Relaxed structures from a DFT study of these cases:
- As in place of one Mo atom 1.2 Å below the Si-terminated hexagonal MoSi2(10-11) surface
- As in place of one Mo atom 1.7 Å below the Si-terminated hexagonal MoSi2(10-11) surface
- As in place of one Mo atom 2.4 Å below the Si-terminated hexagonal MoSi2(10-11) surface
- As in place of one Mo atom 4.6 Å below the Si-terminated hexagonal MoSi2(10-11) surface

They can include metastable forms, forms that only their symmetry keeps from distorting, and reference structures, such as a clean host or a free molecule. Many lattices were held, and may come from another functional. Learned potentials proposed many of the starting structures, and made any amorphous part.

A slab (1 As, 17 Mo and 40 Si atoms), relaxed in rev-vdW-DF2 with the first 18 atoms held:
58
Lattice="8.0505 0 0 -2.6412 8.8361 0 0 0 23.8" pbc="T T F"
Si 4.406 2.539 5.5
Si 6.859 3.272 5.518
Si 3.085 6.957 5.5
Si 5.538 7.69 5.518
Si 1.932 0.578 6.096
Si 0.611 4.996 6.096
Mo 4.406 0.114 6.648
Si 6.879 0.835 6.639
Mo 3.085 4.532 6.648
Si 5.559 5.253 6.639
Mo 0.622 2.592 7.217
Mo -0.699 7.01 7.217
Si 3.085 2.107 7.795
Mo 5.548 2.862 7.786
Si 1.764 6.525 7.795
Mo 4.228 7.28 7.786
Si 0.632 0.189 8.338
Si -0.689 4.607 8.338
Si 5.507 0.481 8.892
Si 1.747 4.171 8.875
Si 4.176 4.893 8.896
Si 0.432 8.595 8.867
Si 7.319 2.194 9.51
Si 5.989 6.596 9.491
Si 4.215 2.447 10.039
Si 2.891 6.861 10.038
Mo 1.719 1.715 10.083
Mo 0.414 6.133 10.066
Mo 5.983 4.216 10.612
Mo 4.667 8.628 10.611
Mo 4.181 0.059 11.172
Si 0.408 3.716 11.249
Mo 2.862 4.442 11.196
Si -0.923 8.12 11.181
Si 5.996 1.779 11.729
Si 4.65 6.208 11.749
Si 2.902 2.1 12.327
Si -0.945 5.777 12.32
Si 0.384 1.329 12.416
Si 1.489 6.518 12.352
Si 4.606 3.834 13.029
Si 3.3 8.204 12.981
Mo 7.045 3.353 13.377
Mo -2.274 7.774 13.361
Si 0.162 8.481 13.49
Si 1.514 4.017 13.667
Mo 3.275 5.853 13.972
Mo 4.714 1.332 14.059
Si 7.327 1.084 14.639
Mo 0.112 6.1 14.563
Si 5.698 5.317 14.793
Si 2.564 2.215 14.853
Si 1.945 7.802 15.17
Si 5.634 3.028 15.685
Si 4.416 7.403 15.658
Si -1.323 7.747 15.813
Si -0.261 3.932 15.87
As 0.971 1.367 16.443

A slab (1 As, 17 Mo and 40 Si atoms), relaxed in rev-vdW-DF2 with the first 18 atoms held:
58
Lattice="8.0505 0 0 -2.6412 8.8361 0 0 0 23.8" pbc="T T F"
Si 4.406 2.539 5.5
Si 6.859 3.272 5.518
Si 3.085 6.957 5.5
Si 5.538 7.69 5.518
Si 1.932 0.578 6.096
Si 0.611 4.996 6.096
Mo 4.406 0.114 6.648
Si 6.879 0.835 6.639
Mo 3.085 4.532 6.648
Si 5.559 5.253 6.639
Mo 0.622 2.592 7.217
Mo -0.699 7.01 7.217
Si 3.085 2.107 7.795
Mo 5.548 2.862 7.786
Si 1.764 6.525 7.795
Mo 4.228 7.28 7.786
Si 0.632 0.189 8.338
Si -0.689 4.607 8.338
Si 5.504 0.474 8.894
Si 1.748 4.176 8.875
Si 4.183 4.903 8.893
Si 0.433 8.585 8.868
Si 7.314 2.18 9.499
Si 5.988 6.604 9.502
Mo 1.738 1.721 10.087
Si 4.204 2.44 10.056
Mo 0.407 6.136 10.052
Si 2.896 6.864 10.052
Mo 5.976 4.212 10.609
Mo 4.682 8.634 10.604
Mo 4.204 0.044 11.173
Si 0.38 3.698 11.206
Mo 2.864 4.468 11.202
Si -0.912 8.135 11.196
Si 5.992 1.783 11.701
Si 4.653 6.213 11.779
Si -0.978 5.778 12.293
Si 0.377 1.313 12.434
Si 2.835 2.12 12.401
Si 1.512 6.488 12.364
Si 3.245 8.222 13.013
Si 4.61 3.845 13.054
Mo 7.034 3.271 13.401
Mo -2.28 7.791 13.366
Si 1.489 4.072 13.458
Si 0.163 8.465 13.486
Mo 4.513 1.401 14.069
Mo 3.377 5.864 14.145
Mo 0.126 6.019 14.465
Si 7.008 0.98 14.566
Si 5.82 5.283 14.862
Si 3.05 3.358 15.191
Si 1.85 7.735 15.286
Si 0.442 3.754 15.722
Si -1.039 7.804 15.731
Si 5.939 2.967 15.787
Si 4.627 7.749 15.779
As 3.336 0.685 16.474

A slab (1 As, 17 Mo and 40 Si atoms), relaxed in rev-vdW-DF2 with the first 18 atoms held:
58
Lattice="8.0505 0 0 -2.6412 8.8361 0 0 0 23.8" pbc="T T F"
Si 4.406 2.539 5.5
Si 6.859 3.272 5.518
Si 3.085 6.957 5.5
Si 5.538 7.69 5.518
Si 1.932 0.578 6.096
Si 0.611 4.996 6.096
Mo 4.406 0.114 6.648
Si 6.879 0.835 6.639
Mo 3.085 4.532 6.648
Si 5.559 5.253 6.639
Mo 0.622 2.592 7.217
Mo -0.699 7.01 7.217
Si 3.085 2.107 7.795
Mo 5.548 2.862 7.786
Si 1.764 6.525 7.795
Mo 4.228 7.28 7.786
Si 0.632 0.189 8.338
Si -0.689 4.607 8.338
Si 5.507 0.471 8.885
Si 1.757 4.171 8.877
Si 4.187 4.902 8.888
Si 0.43 8.592 8.869
Si 7.319 2.182 9.479
Si 5.997 6.593 9.489
Si 4.22 2.435 10.033
Si 2.889 6.866 10.04
Mo 1.742 1.728 10.075
Mo 0.427 6.139 10.093
Mo 5.984 4.21 10.597
Mo 4.672 8.631 10.637
Mo 4.189 0.04 11.198
Si 0.396 3.719 11.183
Mo 2.873 4.499 11.246
Si -0.923 8.113 11.198
Si 5.977 1.796 11.714
Si 4.701 6.218 11.719
Si 0.359 1.37 12.305
Si -0.927 5.765 12.34
Si 2.817 2.1 12.351
Si 1.593 6.43 12.429
Si 4.59 3.865 12.994
Si 3.302 8.226 12.993
Mo -0.996 3.346 13.364
Si 0.207 8.471 13.433
Si 1.507 4.079 13.507
Mo -2.259 7.702 13.466
Mo 4.647 1.424 14.013
Mo 1.395 1.64 14.547
Mo 0.202 6.033 14.606
Si 7.064 1.007 14.718
Si 5.857 5.39 14.756
Si 3.933 7.018 15.125
Si 3.235 3.096 15.285
Si 1.805 8.127 15.327
Si 0.049 3.517 15.74
Si -0.858 8.198 15.695
Si 5.742 3.164 15.76
As 2.492 5.296 15.859

A slab (1 As, 17 Mo and 40 Si atoms), relaxed in rev-vdW-DF2 with the first 18 atoms held:
58
Lattice="8.0505 0 0 -2.6412 8.8361 0 0 0 23.8" pbc="T T F"
Si 4.406 2.539 5.5
Si 6.859 3.272 5.518
Si 3.085 6.957 5.5
Si 5.538 7.69 5.518
Si 1.932 0.578 6.096
Si 0.611 4.996 6.096
Mo 4.406 0.114 6.648
Si 6.879 0.835 6.639
Mo 3.085 4.532 6.648
Si 5.559 5.253 6.639
Mo 0.622 2.592 7.217
Mo -0.699 7.01 7.217
Si 3.085 2.107 7.795
Mo 5.548 2.862 7.786
Si 1.764 6.525 7.795
Mo 4.228 7.28 7.786
Si 0.632 0.189 8.338
Si -0.689 4.607 8.338
Si 5.5 0.474 8.886
Si 1.752 4.17 8.879
Si 4.184 4.904 8.891
Si 0.428 8.591 8.872
Si 7.312 2.183 9.489
Si 5.993 6.599 9.504
Si 4.219 2.432 10.039
Si 2.888 6.863 10.048
Mo 1.738 1.729 10.074
Mo 0.42 6.134 10.083
Mo 5.975 4.205 10.589
Mo 4.665 8.637 10.616
Mo 4.182 0.042 11.185
Si 0.385 3.719 11.194
Mo 2.856 4.49 11.237
Si -0.91 8.116 11.218
Si 5.966 1.776 11.729
Si 4.675 6.202 11.736
Si 0.344 1.368 12.313
Si -0.936 5.765 12.341
Si 2.803 2.088 12.365
Si 1.574 6.449 12.423
Si 4.572 3.85 12.988
Si 3.306 8.182 13.016
Mo 7.035 3.363 13.362
Mo -2.27 7.711 13.399
Si 1.511 4.072 13.519
Si 0.162 8.477 13.532
Mo 4.641 1.401 14.006
Mo 1.373 1.657 14.555
Mo 0.252 6.046 14.616
Si 7.062 0.954 14.714
Si 5.853 5.459 14.761
Si 1.941 7.998 15.198
Si 3.249 3.049 15.356
Si 5.737 3.176 15.736
Si 0.054 3.561 15.734
As 2.616 5.343 15.746
Si 4.368 7.258 15.677
Si -1.3 8.062 15.804

A slab (1 As, 17 Mo and 40 Si atoms), relaxed in rev-vdW-DF2 with the first 18 atoms held:
58
Lattice="8.0505 0 0 -2.6412 8.8361 0 0 0 23.8" pbc="T T F"
Si 4.406 2.539 5.5
Si 6.859 3.272 5.518
Si 3.085 6.957 5.5
Si 5.538 7.69 5.518
Si 1.932 0.578 6.096
Si 0.611 4.996 6.096
Mo 4.406 0.114 6.648
Si 6.879 0.835 6.639
Mo 3.085 4.532 6.648
Si 5.559 5.253 6.639
Mo 0.622 2.592 7.217
Mo -0.699 7.01 7.217
Si 3.085 2.107 7.795
Mo 5.548 2.862 7.786
Si 1.764 6.525 7.795
Mo 4.228 7.28 7.786
Si 0.632 0.189 8.338
Si -0.689 4.607 8.338
Si 5.496 0.48 8.892
Si 1.749 4.171 8.874
Si 4.179 4.905 8.892
Si 0.424 8.591 8.875
Si 7.304 2.183 9.505
Si 5.98 6.602 9.516
Si 4.208 2.434 10.048
Mo 1.729 1.72 10.065
Mo 0.409 6.137 10.066
Si 2.88 6.858 10.052
Mo 5.971 4.202 10.596
Mo 4.657 8.632 10.619
Mo 4.177 0.044 11.186
Si 0.394 3.709 11.224
Mo 2.843 4.483 11.191
Si -0.908 8.119 11.235
Si 4.642 6.181 11.748
Si 5.937 1.781 11.766
Si 0.339 1.371 12.311
Si -0.936 5.775 12.293
Si 2.788 2.072 12.377
Si 1.565 6.431 12.452
Si 3.269 8.176 13.014
Si 4.486 3.834 13.077
Mo 7.026 3.35 13.38
Mo 5.732 7.705 13.386
Si 1.522 4.154 13.575
Si 0.143 8.481 13.599
Mo 4.655 1.366 14.07
Mo 1.395 1.683 14.541
Mo 0.096 6.065 14.539
Si 7.108 0.905 14.628
Si 5.761 5.405 14.606
Si 2.023 7.663 15.126
Si 3.261 3.25 15.21
Si 0.165 3.683 15.746
Si 4.424 7.285 15.731
Si 5.934 2.906 15.783
Si -1.306 8.123 15.805
As 4.465 4.825 16.67

A slab (1 As, 17 Mo and 40 Si atoms), relaxed in rev-vdW-DF2 with the first 18 atoms held:
58
Lattice="8.0505 0 0 -2.6412 8.8361 0 0 0 23.8" pbc="T T F"
Si 4.406 2.539 5.5
Si 6.859 3.272 5.518
Si 3.085 6.957 5.5
Si 5.538 7.69 5.518
Si 1.932 0.578 6.096
Si 0.611 4.996 6.096
Mo 4.406 0.114 6.648
Si 6.879 0.835 6.639
Mo 3.085 4.532 6.648
Si 5.559 5.253 6.639
Mo 0.622 2.592 7.217
Mo -0.699 7.01 7.217
Si 3.085 2.107 7.795
Mo 5.548 2.862 7.786
Si 1.764 6.525 7.795
Mo 4.228 7.28 7.786
Si 0.632 0.189 8.338
Si -0.689 4.607 8.338
Si 5.499 0.473 8.896
Si 1.752 4.179 8.867
Si 4.194 4.889 8.888
Si 0.43 8.59 8.869
Si 7.301 2.166 9.487
Si 5.982 6.615 9.511
Si 2.897 6.859 10.045
Mo 1.728 1.707 10.088
Si 4.22 2.42 10.05
Mo 0.407 6.149 10.053
Mo 4.654 8.627 10.64
Mo 5.966 4.213 10.656
Si 0.391 3.701 11.121
Mo 4.209 0.028 11.193
Mo 2.847 4.462 11.197
Si -0.905 8.128 11.213
Si 4.659 6.175 11.765
Si 5.957 1.829 11.857
Si 0.411 1.28 12.338
Si -0.958 5.826 12.306
Si 2.855 2.069 12.372
Si 1.538 6.492 12.382
Si 4.681 3.78 12.948
Si 3.326 8.256 13.005
Mo -2.277 7.726 13.405
Si 0.202 8.462 13.513
Si 1.783 4.069 13.552
As -0.507 3.454 13.898
Mo 4.65 1.352 14.056
Mo 3.414 5.801 14.056
Mo 1.455 1.649 14.55
Mo 0.183 6.027 14.529
Si 7.125 0.75 14.9
Si 5.792 5.56 15.097
Si 1.994 7.734 15.155
Si 3.343 3.319 15.289
Si -1.075 8.005 15.738
Si 5.832 3.067 15.799
Si 4.513 7.429 15.891
Si 0.295 3.509 16.208

A slab (1 As, 17 Mo and 40 Si atoms), relaxed in rev-vdW-DF2 with the first 18 atoms held:
58
Lattice="8.0505 0 0 -2.6412 8.8361 0 0 0 23.8" pbc="T T F"
Si 4.406 2.539 5.5
Si 6.859 3.272 5.518
Si 3.085 6.957 5.5
Si 5.538 7.69 5.518
Si 1.932 0.578 6.096
Si 0.611 4.996 6.096
Mo 4.406 0.114 6.648
Si 6.879 0.835 6.639
Mo 3.085 4.532 6.648
Si 5.559 5.253 6.639
Mo 0.622 2.592 7.217
Mo -0.699 7.01 7.217
Si 3.085 2.107 7.795
Mo 5.548 2.862 7.786
Si 1.764 6.525 7.795
Mo 4.228 7.28 7.786
Si 0.632 0.189 8.338
Si -0.689 4.607 8.338
Si 5.502 0.474 8.897
Si 1.74 4.173 8.88
Si 4.178 4.89 8.892
Si 0.433 8.589 8.866
Si 7.307 2.174 9.486
Si 5.986 6.618 9.51
Si 4.224 2.419 10.048
Si 2.893 6.869 10.04
Mo 1.731 1.717 10.09
Mo 0.401 6.135 10.058
Mo 5.956 4.221 10.644
Mo 4.666 8.639 10.622
Mo 4.206 0.025 11.155
Si 0.341 3.667 11.217
Mo 2.844 4.461 11.186
Si -0.91 8.137 11.211
Si 4.653 6.192 11.747
Si 6.006 1.849 11.838
Si -0.962 5.743 12.333
Si 0.379 1.375 12.396
Si 2.827 2.093 12.376
Si 1.518 6.503 12.356
Si 4.701 3.779 12.912
Si 3.309 8.259 13
Si 1.464 4.054 13.421
Mo -2.273 7.756 13.381
Si 0.224 8.424 13.478
Mo 4.608 1.363 13.94
Mo 3.384 5.791 14.023
Mo 0.133 6.014 14.537
Mo 1.556 1.636 14.67
Si 7.067 1.052 14.773
Si 5.741 5.601 14.822
Si 3.386 3.417 15.166
Si 1.928 7.731 15.262
Si 0.568 3.718 15.6
Si 4.467 7.637 15.737
Si -1.193 7.877 15.779
Si 3.571 0.826 16.293
As 5.262 2.531 16.366

A slab (1 As, 17 Mo and 40 Si atoms), relaxed in rev-vdW-DF2 with the first 18 atoms held:
58
Lattice="8.0505 0 0 -2.6412 8.8361 0 0 0 23.8" pbc="T T F"
Si 4.406 2.539 5.5
Si 6.859 3.272 5.518
Si 3.085 6.957 5.5
Si 5.538 7.69 5.518
Si 1.932 0.578 6.096
Si 0.611 4.996 6.096
Mo 4.406 0.114 6.648
Si 6.879 0.835 6.639
Mo 3.085 4.532 6.648
Si 5.559 5.253 6.639
Mo 0.622 2.592 7.217
Mo -0.699 7.01 7.217
Si 3.085 2.107 7.795
Mo 5.548 2.862 7.786
Si 1.764 6.525 7.795
Mo 4.228 7.28 7.786
Si 0.632 0.189 8.338
Si -0.689 4.607 8.338
Si 5.48 0.512 8.897
Si 1.729 4.119 8.887
Si 4.242 4.906 8.857
Si 0.423 8.613 8.855
Si 7.301 2.168 9.478
Si 6.028 6.625 9.501
Si 4.197 2.477 10.044
Si 2.877 7.006 9.985
Mo 1.736 1.751 10.063
Mo 0.432 6.123 10.141
Mo 5.961 4.229 10.634
Mo 4.68 8.657 10.63
Mo 4.165 0.07 11.181
Si 0.324 3.695 11.171
Si -0.918 8.146 11.27
As 2.565 4.881 11.499
Si 5.959 1.83 11.742
Si 4.714 6.25 11.742
Si 0.347 1.385 12.356
Si 2.785 2.037 12.377
Si -0.965 5.783 12.411
Si 1.343 6.776 12.544
Si 4.719 3.916 13
Si 3.307 8.319 13.025
Mo -0.941 3.374 13.388
Mo -2.323 7.796 13.418
Si 0.127 8.593 13.685
Si 1.401 4.155 13.873
Mo 4.642 1.459 14.002
Mo 3.3 5.848 13.959
Mo 1.434 1.729 14.58
Mo 0.1 6.181 14.648
Si 7.089 0.981 14.803
Si 5.737 5.452 14.91
Si 3.337 3.393 15.141
Si 1.995 7.865 15.239
Si 5.799 3.109 15.728
Si 4.44 7.461 15.784
Si -1.267 8.128 15.831
Si 0.058 3.67 15.88

A slab (1 As, 17 Mo and 40 Si atoms), relaxed in rev-vdW-DF2 with the first 18 atoms held:
58
Lattice="8.0505 0 0 -2.6412 8.8361 0 0 0 23.8" pbc="T T F"
Si 4.406 2.539 5.5
Si 6.859 3.272 5.518
Si 3.085 6.957 5.5
Si 5.538 7.69 5.518
Si 1.932 0.578 6.096
Si 0.611 4.996 6.096
Mo 4.406 0.114 6.648
Si 6.879 0.835 6.639
Mo 3.085 4.532 6.648
Si 5.559 5.253 6.639
Mo 0.622 2.592 7.217
Mo -0.699 7.01 7.217
Si 3.085 2.107 7.795
Mo 5.548 2.862 7.786
Si 1.764 6.525 7.795
Mo 4.228 7.28 7.786
Si 0.632 0.189 8.338
Si -0.689 4.607 8.338
Si 5.507 0.436 8.899
Si 1.749 4.144 8.949
Si 4.184 4.938 8.874
Si 0.428 8.597 8.874
Si 7.303 2.167 9.517
Si 6.003 6.608 9.5
Si 4.25 2.346 9.988
Si 2.87 6.82 10.02
Mo 1.736 1.728 10.068
Mo 0.379 6.123 10.121
Mo 5.915 4.185 10.649
Mo 4.654 8.613 10.645
Mo 4.175 0.044 11.218
Si 0.381 3.766 11.156
Si -0.921 8.097 11.271
As 3.184 4.251 11.649
Si 5.978 1.782 11.797
Si 4.712 6.256 11.794
Si 0.387 1.342 12.355
Si -0.956 5.717 12.413
Si 1.452 6.55 12.44
Si 2.843 1.926 12.483
Si 3.303 8.22 13.052
Mo -0.872 3.306 13.404
Si 4.795 3.789 13.412
Mo -2.289 7.734 13.457
Si 0.2 8.444 13.621
Si 1.49 4.049 13.855
Mo 3.336 5.777 14.049
Mo 4.697 1.329 14.159
Mo 1.486 1.624 14.616
Mo 0.157 6.074 14.634
Si 7.151 0.862 14.816
Si 5.809 5.489 15.075
Si 3.306 3.269 15.347
Si 1.998 7.755 15.251
Si 5.881 3.066 15.787
Si -1.16 8.016 15.838
Si 0.137 3.618 15.871
Si 4.489 7.432 15.851
